Relaxed crystal structures

Ag3Nb4O12 (R3), relaxed in r2SCAN:
{"group": "R3", "cell": {"a": 11.038, "c": 6.762}, "sites": [["Ag", "9b", 0.6711, 0.8431, 0.34], ["Nb", "3a", 0, 0, 0.5233], ["Nb", "9b", 0.3331, 0.1612, 0.187], ["O", "9b", 0.1658, 0.0424, 0.328], ["O", "9b", 0.8342, 0.9574, 0.6646], ["O", "9b", 0.0266, 0.7644, 0.0474], ["O", "9b", 0.972, 0.2348, 0.9418]]}

K7Nb8O24 (R3m), relaxed in r2SCAN:
{"group": "R3m", "cell": {"a": 11.328, "c": 13.918}, "sites": [["K", "3a", 0, 0, 0.5], ["K", "9b", 0.8334, 0.1666, 0.1667], ["K", "9b", 0.1666, 0.8334, 0.3331], ["Nb", "3a", 0, 0, 0.2548], ["Nb", "3a", 0, 0, 0.7575], ["Nb", "9b", 0.1652, 0.8348, 0.0888], ["Nb", "9b", 0.8348, 0.1652, 0.923], ["O", "9b", 0.0842, 0.9158, 0.1613], ["O", "9b", 0.9161, 0.0839, 0.8242], ["O", "18c", 0.2526, 0.2523, 0.9927], ["O", "9b", 0.9172, 0.0828, 0.326], ["O", "9b", 0.0841, 0.9159, 0.659], ["O", "18c", 0.0837, 0.4158, 0.1591]]}

Ag2Nb2O7 (R3m), relaxed in r2SCAN:
{"group": "R3m", "cell": {"a": 7.312, "c": 18.277}, "sites": [["Ag", "3a", 0, 0, 0], ["Ag", "9b", 0.1621, 0.8379, 0.8259], ["Nb", "3a", 0, 0, 0.4893], ["Nb", "9b", 0.1696, 0.8304, 0.3271], ["O", "3a", 0, 0, 0.1197], ["O", "3a", 0, 0, 0.8752], ["O", "9b", 0.1285, 0.8715, 0.6906], ["O", "9b", 0.1327, 0.8673, 0.4424], ["O", "9b", 0.2055, 0.7945, 0.2284], ["O", "9b", 0.2052, 0.7948, 0.984]]}

CuNbO4 (I41md), relaxed in r2SCAN:
{"group": "I4_1md", "cell": {"a": 6.581, "c": 5.973}, "sites": [["Cu", "4a", 0, 0, 0], ["Nb", "4a", 0, 0, 0.5101], ["O", "8b", 0, 0.3004, -0.0011], ["O", "8b", 0, 0.3039, 0.5022]]}

Cu2Nb3O10 (P21/c), relaxed in r2SCAN:
{"group": "P2_1/n", "cell": {"a": 9.894, "b": 4.733, "c": 7.659, "beta": 110.57}, "sites": [["Cu", "4e", 0.2012, 0.0128, 0.3925], ["Nb", "2a", 0, 0, 0], ["Nb", "4e", 0.5987, 0.0177, 0.2023], ["O", "4e", 0.1205, 0.3085, 0.9395], ["O", "4e", 0.7224, 0.2972, 0.1443], ["O", "4e", 0.3252, 0.3136, 0.3434], ["O", "4e", 0.9243, 0.3078, 0.5383], ["O", "4e", 0.5162, 0.301, 0.7347]]}

Cu3NbO6 (Ia-3), relaxed in r2SCAN:
{"group": "Ia-3", "cell": {"a": 9.534}, "sites": [["Cu", "24d", 0.9634, 0, 0.25], ["Nb", "8b", 0.25, 0.25, 0.25], ["O", "48e", 0.3673, 0.178, 0.407]]}

Ag7Nb8O24 (R3), relaxed in r2SCAN:
{"group": "R3", "cell": {"a": 11.017, "c": 13.858}, "sites": [["Ag", "3a", 0, 0, 0.52], ["Ag", "9b", 0.8336, 0.1675, 0.1844], ["Ag", "9b", 0.1674, 0.8343, 0.3518], ["Nb", "3a", 0, 0, 0.2727], ["Nb", "3a", 0, 0, 0.7704], ["Nb", "9b", 0.165, 0.8362, 0.1052], ["Nb", "9b", 0.8337, 0.1621, 0.9384], ["O", "9b", 0.1193, 0.9523, 0.1763], ["O", "9b", 0.949, 0.1174, 0.8387], ["O", "9b", 0.2191, 0.2205, 0.0074], ["O", "9b", 0.7161, 0.7177, 0.006], ["O", "9b", 0.8813, 0.048, 0.3413], ["O", "9b", 0.0502, 0.8839, 0.6728], ["O", "9b", 0.118, 0.4522, 0.1722], ["O", "9b", 0.6189, 0.9519, 0.174]]}

Cu3Nb4O14 (P21/c), relaxed in r2SCAN:
{"group": "P2_1/c", "cell": {"a": 9.898, "b": 4.733, "c": 10.105, "beta": 99.54}, "sites": [["Cu", "2a", 0, 0, 0], ["Cu", "4e", 0.2766, 0.004, 0.5699], ["Nb", "4e", 0.1425, 0.0296, 0.2916], ["Nb", "4e", 0.425, -0.0411, 0.8565], ["O", "4e", 0.8749, 0.3041, 0.0481], ["O", "4e", 0.0127, 0.3114, 0.3278], ["O", "4e", 0.1539, 0.3163, 0.6169], ["O", "4e", 0.3012, 0.3029, 0.8977], ["O", "4e", 0.442, 0.3053, 0.188], ["O", "4e", 0.5821, 0.3103, 0.471], ["O", "4e", 0.7294, 0.3058, 0.7565]]}

Ag5Nb8O24 (P1), relaxed in r2SCAN:
{"group": "P1", "cell": {"a": 6.72, "b": 6.727, "c": 10.993, "alpha": 89.91, "beta": 90.05, "gamma": 109.57}, "sites": [["Ag", "1a", 0.26, 0.75, 0.25], ["Ag", "1a", 0.7601, 0.2503, 0.7449], ["Ag", "1a", 0.7579, 0.2513, 0.2475], ["Ag", "1a", 0.2638, 0.7499, 0.7477], ["Ag", "1a", 0.5066, 0.5019, -0.0028], ["Nb", "1a", 0.2407, 0.2343, 0.2369], ["Nb", "1a", 0.7453, 0.7421, 0.27], ["Nb", "1a", 0.5423, 0.0039, -0.0026], ["Nb", "1a", 0.0074, 0.5337, -0.0032], ["Nb", "1a", 0.7527, 0.7344, 0.723], ["Nb", "1a", 0.2445, 0.2311, 0.7609], ["Nb", "1a", 0.043, 0.4918, 0.4968], ["Nb", "1a", 0.5067, 0.0316, 0.5007], ["O", "1a", 0.0588, 0.3456, 0.1452], ["O", "1a", 0.6642, 0.9511, 0.1482], ["O", "1a", 0.3622, 0.0651, 0.8591], ["O", "1a", 0.9485, 0.653, 0.8536], ["O", "1a", 0.0556, 0.9481, 0.2447], ["O", "1a", 0.2575, 0.7553, 0.0504], ["O", "1a", 0.9672, 0.0383, 0.7529], ["O", "1a", 0.7687, 0.2484, 0.9563], ["O", "1a", 0.407, 0.2001, 0.099], ["O", "1a", 0.8107, 0.6044, 0.0967], ["O", "1a", 0.2022, 0.4008, 0.8975], ["O", "1a", 0.6108, 0.8077, 0.8989], ["O", "1a", 0.5731, 0.8526, 0.6375], ["O", "1a", 0.1632, 0.434, 0.6411], ["O", "1a", 0.8561, 0.5483, 0.3486], ["O", "1a", 0.457, 0.155, 0.3473], ["O", "1a", 0.5512, 0.4608, 0.7477], ["O", "1a", 0.7617, 0.2534, 0.533], ["O", "1a", 0.4598, 0.5496, 0.2463], ["O", "1a", 0.2607, 0.752, 0.4491], ["O", "1a", 0.9021, 0.6733, 0.5991], ["O", "1a", 0.3345, 0.1135, 0.6072], ["O", "1a", 0.6896, 0.8875, 0.3957], ["O", "1a", 0.1278, 0.3186, 0.3897]]}

Ag2Nb3O9 (P1), relaxed in r2SCAN:
{"group": "P1", "cell": {"a": 11.008, "b": 10.997, "c": 6.738, "alpha": 90.03, "beta": 90.04, "gamma": 119.97}, "sites": [["Ag", "1a", 0.671, 0.843, 0.34], ["Ag", "1a", 0.1688, 0.8412, 0.334], ["Ag", "1a", 0.1688, 0.3421, 0.3375], ["Ag", "1a", 0.3348, 0.175, 0.667], ["Ag", "1a", 0.8354, 0.1752, 0.6713], ["Ag", "1a", 0.8351, 0.6741, 0.6715], ["Ag", "1a", 0.0022, 0.5076, 0.0045], ["Ag", "1a", 0.5039, 1.0096, 0.0013], ["Nb", "1a", 0.0014, 0.0086, 0.5371], ["Nb", "1a", 0.6632, 0.3437, 0.8735], ["Nb", "1a", 0.3388, 0.6729, 0.2038], ["Nb", "1a", 0.3159, 0.1694, 0.1552], ["Nb", "1a", 0.8485, 0.1642, 0.1537], ["Nb", "1a", 0.8408, 0.6939, 0.1624], ["Nb", "1a", -0.0209, 0.4952, 0.4944], ["Nb", "1a", 0.5164, 0.4984, 0.4917], ["Nb", "1a", 0.5141, 0.0287, 0.4909], ["Nb", "1a", 0.6426, 0.8239, 0.8333], ["Nb", "1a", 0.178, 0.8311, 0.827], ["Nb", "1a", 0.19, 0.3708, 0.8231], ["O", "1a", 0.1698, 0.0432, 0.3336], ["O", "1a", 0.9619, 0.1304, 0.3333], ["O", "1a", 0.8828, 0.8454, 0.3351], ["O", "1a", 0.8321, 0.3815, 0.6685], ["O", "1a", 0.6252, 0.4598, 0.6711], ["O", "1a", 0.5379, 0.1753, 0.6671], ["O", "1a", 0.4962, 0.7202, 1.0018], ["O", "1a", 0.3028, 0.8098, 1.0005], ["O", "1a", 0.2126, 0.5147, 1.0029], ["O", "1a", 0.837, 0.9678, 0.6734], ["O", "1a", 0.0447, 0.886, 0.6786], ["O", "1a", 0.1324, 0.1776, 0.6704], ["O", "1a", 0.5031, 0.2952, 1.0164], ["O", "1a", 0.7058, 0.2105, 1.0024], ["O", "1a", 0.7951, 0.5074, 1.0097], ["O", "1a", 0.1697, 0.64, 0.3368], ["O", "1a", 0.3791, 0.5505, 0.3411], ["O", "1a", 0.4603, 0.8399, 0.3463], ["O", "1a", 0.0348, 0.7753, 0.0646], ["O", "1a", 0.2352, 0.2712, 0.0558], ["O", "1a", 0.7409, 0.9783, 0.0573], ["O", "1a", 0.6975, 0.1082, 0.3917], ["O", "1a", 0.9048, 0.6044, 0.3924], ["O", "1a", 0.4054, 0.3091, 0.3947], ["O", "1a", 0.3644, 0.4448, 0.7158], ["O", "1a", 0.5682, 0.9397, 0.7305], ["O", "1a", 0.0739, 0.6467, 0.7276], ["O", "1a", 0.9768, 0.2432, 0.9457], ["O", "1a", 0.7673, 0.7482, 0.9497], ["O", "1a", 0.2655, 0.0403, 0.9387], ["O", "1a", 0.6499, 0.578, 0.2906], ["O", "1a", 0.436, 0.0753, 0.2707], ["O", "1a", 0.9291, 0.367, 0.2793], ["O", "1a", 0.3026, 0.9072, 0.6039], ["O", "1a", 0.1022, 0.4173, 0.6151], ["O", "1a", 0.5964, 0.7004, 0.615]]}

Cu2Nb3O10 (Pbcn), relaxed in r2SCAN:
{"group": "Pbcn", "cell": {"a": 23.277, "b": 5.67, "c": 4.985}, "sites": [["Nb", "4c", 0, 0.1753, 0.25], ["Cu", "8d", 0.0959, 0.3482, 0.7516], ["Nb", "8d", 0.1945, 0.1831, 0.2463], ["O", "8d", 0.0533, 0.3804, 0.4247], ["O", "8d", 0.045, 0.1106, 0.9246], ["O", "8d", 0.1563, 0.1097, 0.5716], ["O", "8d", 0.1456, 0.3824, 0.0696], ["O", "8d", 0.2534, 0.3792, 0.4135]]}
